Relaxed structures from a DFT study of these cases:
- a 2-atom Ni cluster on Ta(110)
- a single Ni adatom on Ta(110)
- a 3-atom Ni cluster on Ta(110)
- a 4-atom Ni cluster on Ta(110)
- a 5-atom Ni cluster on Ta(110)
- a 6-atom Ni cluster on Ta(110)

They can include metastable forms and reference structures, such as a clean host or a free molecule. Learned potentials proposed many of the starting structures, and made any amorphous part.

A slab (Ni6Ta96), relaxed in r2SCAN+rVV10 with the first 48 atoms held:
102
Lattice="11.4114 -8.0691 0 7.6076 10.7588 0 0 0 25.5" pbc="T T F"
Ta 7.608 -5.379 2
Ta 10.46 -5.379 2
Ta 3.804 -2.69 2
Ta 6.657 -2.69 2
Ta 9.51 -2.69 2
Ta 12.362 -2.69 2
Ta 0 0 2
Ta 2.853 0 2
Ta 5.706 0 2
Ta 8.559 0 2
Ta 11.411 0 2
Ta 14.264 0 2
Ta 1.902 2.69 2
Ta 4.755 2.69 2
Ta 7.608 2.69 2
Ta 10.46 2.69 2
Ta 13.313 2.69 2
Ta 16.166 2.69 2
Ta 3.804 5.379 2
Ta 6.657 5.379 2
Ta 9.51 5.379 2
Ta 12.362 5.379 2
Ta 5.706 8.069 2
Ta 8.559 8.069 2
Ta 9.51 -6.724 4.329
Ta 5.706 -4.035 4.329
Ta 8.559 -4.035 4.329
Ta 11.411 -4.035 4.329
Ta 1.902 -1.345 4.329
Ta 4.755 -1.345 4.329
Ta 7.608 -1.345 4.329
Ta 10.46 -1.345 4.329
Ta 13.313 -1.345 4.329
Ta 0.951 1.345 4.329
Ta 3.804 1.345 4.329
Ta 6.657 1.345 4.329
Ta 9.51 1.345 4.329
Ta 12.362 1.345 4.329
Ta 15.215 1.345 4.329
Ta 2.853 4.035 4.329
Ta 5.706 4.035 4.329
Ta 8.559 4.035 4.329
Ta 11.411 4.035 4.329
Ta 14.264 4.035 4.329
Ta 4.755 6.724 4.329
Ta 7.608 6.724 4.329
Ta 10.46 6.724 4.329
Ta 6.657 9.414 4.329
Ta 10.473 -5.356 6.618
Ta 12.358 -2.687 6.6
Ta 0.02 0.028 6.618
Ta 2.864 0.014 6.638
Ta 5.706 -0.009 6.641
Ta 8.558 0.001 6.644
Ta 14.246 -0.02 6.618
Ta 1.921 2.707 6.627
Ta 4.763 2.684 6.643
Ta 7.617 2.693 6.641
Ta 16.173 2.685 6.599
Ta 3.794 5.356 6.627
Ta 6.648 5.365 6.638
Ta 5.686 8.041 6.618
Ta 6.654 -2.701 6.655
Ta 9.503 -2.688 6.651
Ta 11.407 0.005 6.651
Ta 10.47 2.696 6.655
Ta 13.316 2.69 6.679
Ta 9.513 5.384 6.679
Ta 12.364 5.378 6.667
Ta 15.216 5.377 6.679
Ta 8.553 8.073 6.661
Ta 11.408 8.064 6.679
Ta 9.506 -6.699 8.876
Ta 12.397 -6.656 8.93
Ta 8.576 -4.022 8.943
Ta 11.424 -3.971 8.894
Ta 4.79 -1.361 8.909
Ta 13.257 -1.378 8.894
Ta 16.113 -1.4 8.93
Ta 1.956 -1.303 8.939
Ta 7.606 -1.35 8.882
Ta 10.419 -1.316 8.908
Ta 3.828 1.32 8.902
Ta 6.656 1.346 8.859
Ta 9.513 1.348 8.882
Ta 12.356 1.324 8.943
Ta 15.191 1.34 8.876
Ta 2.89 4.008 8.907
Ta 5.738 4.02 8.902
Ta 8.586 4.007 8.909
Ta 11.415 4.048 8.9
Ta 7.587 6.659 8.939
Ta 13.302 6.716 8.9
Ta 6.689 9.392 8.854
Ta 14.268 4.032 8.974
Ta 10.426 6.749 8.972
Ni 10.681 -5.594 10.639
Ni 14.54 -0.136 10.639
Ni 16.382 2.537 10.625
Ni 17.115 0.085 10.676
Ni 18.938 2.664 10.676
Ni 8.258 8.282 10.659

A slab (Ni6Ta96, net moment 0.7 μB), relaxed in r2SCAN+rVV10 with the first 48 atoms held:
102
Lattice="11.4114 -8.0691 0 7.6076 10.7588 0 0 0 25.5" pbc="T T F"
Ta 7.608 -5.379 2
Ta 10.46 -5.379 2
Ta 3.804 -2.69 2
Ta 6.657 -2.69 2
Ta 9.51 -2.69 2
Ta 12.362 -2.69 2
Ta 0 0 2
Ta 2.853 0 2
Ta 5.706 0 2
Ta 8.559 0 2
Ta 11.411 0 2
Ta 14.264 0 2
Ta 1.902 2.69 2
Ta 4.755 2.69 2
Ta 7.608 2.69 2
Ta 10.46 2.69 2
Ta 13.313 2.69 2
Ta 16.166 2.69 2
Ta 3.804 5.379 2
Ta 6.657 5.379 2
Ta 9.51 5.379 2
Ta 12.362 5.379 2
Ta 5.706 8.069 2
Ta 8.559 8.069 2
Ta 9.51 -6.724 4.329
Ta 5.706 -4.035 4.329
Ta 8.559 -4.035 4.329
Ta 11.411 -4.035 4.329
Ta 1.902 -1.345 4.329
Ta 4.755 -1.345 4.329
Ta 7.608 -1.345 4.329
Ta 10.46 -1.345 4.329
Ta 13.313 -1.345 4.329
Ta 0.951 1.345 4.329
Ta 3.804 1.345 4.329
Ta 6.657 1.345 4.329
Ta 9.51 1.345 4.329
Ta 12.362 1.345 4.329
Ta 15.215 1.345 4.329
Ta 2.853 4.035 4.329
Ta 5.706 4.035 4.329
Ta 8.559 4.035 4.329
Ta 11.411 4.035 4.329
Ta 14.264 4.035 4.329
Ta 4.755 6.724 4.329
Ta 7.608 6.724 4.329
Ta 10.46 6.724 4.329
Ta 6.657 9.414 4.329
Ta 11.425 -8.047 6.625
Ta 10.47 -5.362 6.62
Ta 12.358 -2.666 6.608
Ta 2.864 0.01 6.641
Ta 5.711 -0.014 6.64
Ta 8.557 -0.003 6.637
Ta 11.406 0.012 6.636
Ta 14.254 -0.008 6.641
Ta 1.924 2.716 6.608
Ta 4.769 2.674 6.629
Ta 7.617 2.69 6.636
Ta 10.468 2.703 6.65
Ta 16.165 2.659 6.641
Ta 3.785 5.347 6.601
Ta 6.653 5.366 6.638
Ta 5.692 8.044 6.615
Ta 6.654 -2.705 6.657
Ta 9.502 -2.69 6.651
Ta 13.323 2.694 6.669
Ta 9.509 5.394 6.679
Ta 12.365 5.382 6.662
Ta 15.218 5.365 6.687
Ta 8.547 8.082 6.676
Ta 11.4 8.064 6.681
Ta 4.676 6.608 8.825
Ta 9.495 -6.692 8.892
Ta 12.438 -6.607 8.869
Ta 8.579 -4.025 8.947
Ta 11.422 -3.951 8.879
Ta 4.797 -1.369 8.905
Ta 7.607 -1.355 8.881
Ta 10.44 -1.312 8.891
Ta 13.257 -1.336 8.885
Ta 3.861 1.32 8.894
Ta 6.67 1.344 8.866
Ta 9.505 1.34 8.871
Ta 15.158 1.29 8.946
Ta 12.323 1.368 8.895
Ta 2.873 4.019 8.893
Ta 5.73 3.989 8.884
Ta 8.583 4.008 8.9
Ta 11.427 4.066 8.894
Ta 7.574 6.653 8.946
Ta 13.304 6.707 8.9
Ta 6.673 9.405 8.93
Ta 1.979 -1.29 8.951
Ta 14.283 4.001 8.983
Ta 10.406 6.756 8.983
Ni 11.441 -7.985 10.638
Ni 10.709 -5.561 10.617
Ni 17.038 -0.043 10.573
Ni 16.502 2.473 10.672
Ni 8.224 8.33 10.675
Ni 6.649 9.406 12.117

A slab (Ni6Ta96, net moment 0.7 μB), relaxed in r2SCAN+rVV10 with the first 48 atoms held:
102
Lattice="11.4114 -8.0691 0 7.6076 10.7588 0 0 0 25.5" pbc="T T F"
Ta 7.608 -5.379 2
Ta 10.46 -5.379 2
Ta 3.804 -2.69 2
Ta 6.657 -2.69 2
Ta 9.51 -2.69 2
Ta 12.362 -2.69 2
Ta 0 0 2
Ta 2.853 0 2
Ta 5.706 0 2
Ta 8.559 0 2
Ta 11.411 0 2
Ta 14.264 0 2
Ta 1.902 2.69 2
Ta 4.755 2.69 2
Ta 7.608 2.69 2
Ta 10.46 2.69 2
Ta 13.313 2.69 2
Ta 16.166 2.69 2
Ta 3.804 5.379 2
Ta 6.657 5.379 2
Ta 9.51 5.379 2
Ta 12.362 5.379 2
Ta 5.706 8.069 2
Ta 8.559 8.069 2
Ta 9.51 -6.724 4.329
Ta 5.706 -4.035 4.329
Ta 8.559 -4.035 4.329
Ta 11.411 -4.035 4.329
Ta 1.902 -1.345 4.329
Ta 4.755 -1.345 4.329
Ta 7.608 -1.345 4.329
Ta 10.46 -1.345 4.329
Ta 13.313 -1.345 4.329
Ta 0.951 1.345 4.329
Ta 3.804 1.345 4.329
Ta 6.657 1.345 4.329
Ta 9.51 1.345 4.329
Ta 12.362 1.345 4.329
Ta 15.215 1.345 4.329
Ta 2.853 4.035 4.329
Ta 5.706 4.035 4.329
Ta 8.559 4.035 4.329
Ta 11.411 4.035 4.329
Ta 14.264 4.035 4.329
Ta 4.755 6.724 4.329
Ta 7.608 6.724 4.329
Ta 10.46 6.724 4.329
Ta 6.657 9.414 4.329
Ta 7.617 -5.375 6.622
Ta 10.459 -5.381 6.63
Ta 13.308 -5.37 6.632
Ta 3.825 -2.657 6.596
Ta 6.67 -2.697 6.622
Ta 9.52 -2.69 6.638
Ta 12.374 -2.68 6.65
Ta 2.837 0.012 6.625
Ta 5.687 -0.027 6.596
Ta 8.552 -0.017 6.635
Ta 11.397 -0.004 6.641
Ta 4.742 2.681 6.638
Ta 7.592 2.664 6.619
Ta 19.003 2.687 6.644
Ta 9.533 5.399 6.623
Ta 12.379 5.4 6.636
Ta 8.558 8.083 6.642
Ta 14.263 0.004 6.678
Ta 10.446 2.696 6.678
Ta 13.298 2.692 6.661
Ta 16.151 2.675 6.675
Ta 3.823 5.387 6.68
Ta 6.672 5.369 6.678
Ta 5.703 8.052 6.678
Ta 6.574 1.224 8.834
Ta 10.543 6.861 8.831
Ta 9.54 -6.718 8.886
Ta 12.358 -6.715 8.873
Ta 5.756 -4.018 8.902
Ta 8.559 -4.04 8.875
Ta 11.402 -4.041 8.865
Ta 14.231 -4.025 8.892
Ta 7.634 -1.393 8.884
Ta 10.494 -1.363 8.901
Ta 13.354 -1.352 8.912
Ta 1.866 -1.285 8.879
Ta 4.759 -1.342 8.875
Ta 12.308 1.302 8.936
Ta 3.75 1.354 8.886
Ta 18.016 1.355 8.904
Ta 5.649 3.97 8.942
Ta 8.555 4.025 8.931
Ta 14.325 4.054 8.91
Ta 9.459 1.27 8.965
Ta 15.15 1.353 8.971
Ta 11.485 4.104 8.954
Ta 4.814 6.702 8.986
Ta 7.644 6.79 8.954
Ni 7.664 2.558 10.581
Ni 12.959 2.877 10.644
Ni 9.615 5.413 10.555
Ni 10.26 2.889 10.716
Ni 7.004 5.126 10.668
Ni 8.613 4.019 12.073

A slab (Ni6Ta96), relaxed in RPBE with the first 48 atoms held:
102
Lattice="11.5673 -8.1793 0 7.7115 10.9058 0 0 0 25.8483" pbc="T T F"
Ta 7.712 -5.453 2.027
Ta 10.603 -5.452 2.027
Ta 3.856 -2.727 2.027
Ta 6.748 -2.727 2.027
Ta 9.64 -2.727 2.027
Ta 12.531 -2.727 2.027
Ta 0 0 2.027
Ta 2.892 0 2.027
Ta 5.784 0 2.027
Ta 8.676 0 2.027
Ta 11.567 0 2.027
Ta 14.459 0 2.027
Ta 1.928 2.727 2.027
Ta 4.82 2.727 2.027
Ta 7.712 2.727 2.027
Ta 10.603 2.727 2.027
Ta 13.495 2.727 2.027
Ta 16.387 2.727 2.027
Ta 3.856 5.452 2.027
Ta 6.748 5.452 2.027
Ta 9.64 5.452 2.027
Ta 12.531 5.452 2.027
Ta 5.784 8.179 2.027
Ta 8.676 8.179 2.027
Ta 9.64 -6.816 4.388
Ta 5.784 -4.09 4.388
Ta 8.676 -4.09 4.388
Ta 11.567 -4.09 4.388
Ta 1.928 -1.363 4.388
Ta 4.82 -1.363 4.388
Ta 7.712 -1.363 4.388
Ta 10.603 -1.363 4.388
Ta 13.495 -1.363 4.388
Ta 0.964 1.363 4.388
Ta 3.856 1.363 4.388
Ta 6.748 1.363 4.388
Ta 9.64 1.363 4.388
Ta 12.531 1.363 4.388
Ta 15.423 1.363 4.388
Ta 2.892 4.09 4.388
Ta 5.784 4.09 4.388
Ta 8.676 4.09 4.388
Ta 11.567 4.09 4.388
Ta 14.459 4.09 4.388
Ta 4.82 6.816 4.388
Ta 7.712 6.816 4.388
Ta 10.603 6.816 4.388
Ta 6.748 9.542 4.388
Ta 11.564 -8.172 6.728
Ta 7.715 -5.451 6.727
Ta 10.606 -5.44 6.74
Ta 6.74 -2.74 6.722
Ta 2.879 -0.017 6.718
Ta 5.766 -0.027 6.71
Ta 17.359 0.014 6.722
Ta 1.919 2.713 6.729
Ta 4.813 2.698 6.719
Ta 10.612 2.74 6.729
Ta 13.493 2.714 6.74
Ta 16.383 2.724 6.726
Ta 7.719 2.755 6.719
Ta 12.534 5.446 6.728
Ta 6.765 5.48 6.71
Ta 9.652 5.47 6.718
Ta 8.682 8.196 6.707
Ta 11.561 8.163 6.707
Ta 9.643 -2.711 6.77
Ta 12.539 -2.722 6.769
Ta 8.669 0.009 6.759
Ta 11.56 -0.005 6.769
Ta 14.455 -0.016 6.77
Ta 3.862 5.443 6.759
Ta 12.508 -6.797 9
Ta 8.688 -4.111 9.002
Ta 11.55 -4.054 9.013
Ta 4.785 -1.422 9.022
Ta 7.672 -1.421 9.047
Ta 6.758 1.338 8.999
Ta 12.548 1.327 9.013
Ta 15.411 1.385 9.002
Ta 18.303 1.38 8.995
Ta 5.773 4.115 8.999
Ta 11.59 4.071 9
Ta 14.466 4.098 8.977
Ta 17.344 4.081 8.977
Ta 10.623 6.813 8.994
Ta 13.507 6.799 8.995
Ta 4.859 6.874 9.047
Ta 7.746 6.875 9.022
Ta 9.62 9.546 8.994
Ta 13.528 -1.412 9.083
Ta 10.57 -1.315 9.083
Ta 3.828 1.285 9.057
Ta 9.676 1.429 9.063
Ta 2.856 4.024 9.063
Ta 8.704 4.168 9.057
Ni 5.689 0.147 10.826
Ni 8.395 0.21 10.816
Ni 4.937 2.704 10.84
Ni 7.594 2.749 10.84
Ni 4.136 5.243 10.816
Ni 6.841 5.306 10.827

A slab (Ni6Ta96), relaxed in RPBE with the first 48 atoms held:
102
Lattice="11.5673 -8.1793 0 7.7115 10.9058 0 0 0 25.8483" pbc="T T F"
Ta 7.712 -5.453 2.027
Ta 10.603 -5.452 2.027
Ta 3.856 -2.727 2.027
Ta 6.748 -2.727 2.027
Ta 9.64 -2.727 2.027
Ta 12.531 -2.727 2.027
Ta 0 0 2.027
Ta 2.892 0 2.027
Ta 5.784 0 2.027
Ta 8.676 0 2.027
Ta 11.567 0 2.027
Ta 14.459 0 2.027
Ta 1.928 2.727 2.027
Ta 4.82 2.727 2.027
Ta 7.712 2.727 2.027
Ta 10.603 2.727 2.027
Ta 13.495 2.727 2.027
Ta 16.387 2.727 2.027
Ta 3.856 5.452 2.027
Ta 6.748 5.452 2.027
Ta 9.64 5.452 2.027
Ta 12.531 5.452 2.027
Ta 5.784 8.179 2.027
Ta 8.676 8.179 2.027
Ta 9.64 -6.816 4.388
Ta 5.784 -4.09 4.388
Ta 8.676 -4.09 4.388
Ta 11.567 -4.09 4.388
Ta 1.928 -1.363 4.388
Ta 4.82 -1.363 4.388
Ta 7.712 -1.363 4.388
Ta 10.603 -1.363 4.388
Ta 13.495 -1.363 4.388
Ta 0.964 1.363 4.388
Ta 3.856 1.363 4.388
Ta 6.748 1.363 4.388
Ta 9.64 1.363 4.388
Ta 12.531 1.363 4.388
Ta 15.423 1.363 4.388
Ta 2.892 4.09 4.388
Ta 5.784 4.09 4.388
Ta 8.676 4.09 4.388
Ta 11.567 4.09 4.388
Ta 14.459 4.09 4.388
Ta 4.82 6.816 4.388
Ta 7.712 6.816 4.388
Ta 10.603 6.816 4.388
Ta 6.748 9.542 4.388
Ta 11.578 -8.158 6.719
Ta 10.612 -5.438 6.715
Ta 9.633 -2.73 6.743
Ta 12.529 -2.701 6.695
Ta 2.899 0.011 6.732
Ta 5.787 -0.014 6.733
Ta 8.674 -0.005 6.73
Ta 11.562 0.013 6.728
Ta 14.451 -0.008 6.73
Ta 4.833 2.711 6.721
Ta 7.721 2.727 6.729
Ta 10.611 2.74 6.743
Ta 16.388 2.695 6.735
Ta 1.947 2.752 6.7
Ta 3.839 5.422 6.69
Ta 6.744 5.44 6.728
Ta 5.772 8.156 6.706
Ta 6.744 -2.743 6.75
Ta 13.507 2.731 6.761
Ta 15.43 5.436 6.781
Ta 9.639 5.47 6.769
Ta 12.535 5.457 6.753
Ta 8.661 8.195 6.768
Ta 11.552 8.176 6.771
Ta 4.742 6.699 8.945
Ta 9.638 -6.795 9.033
Ta 12.598 -6.69 8.997
Ta 11.582 -4.003 8.992
Ta 4.847 -1.387 9.011
Ta 7.71 -1.376 8.991
Ta 13.443 -1.354 8.989
Ta 10.581 -1.33 8.998
Ta 3.903 1.338 8.998
Ta 6.762 1.359 8.978
Ta 9.633 1.359 8.981
Ta 12.499 1.387 9.001
Ta 5.812 4.045 8.99
Ta 2.913 4.078 8.997
Ta 8.7 4.073 9.006
Ta 11.588 4.127 9
Ta 13.486 6.795 9.007
Ta 8.701 -4.089 9.06
Ta 1.984 -1.299 9.073
Ta 15.373 1.301 9.067
Ta 14.49 4.049 9.091
Ta 7.672 6.755 9.068
Ta 10.543 6.857 9.09
Ta 6.754 9.529 9.071
Ni 11.592 -8.09 10.816
Ni 10.825 -5.566 10.788
Ni 17.262 -0.063 10.756
Ni 16.709 2.492 10.853
Ni 8.339 8.436 10.852
Ni 6.735 9.519 12.355
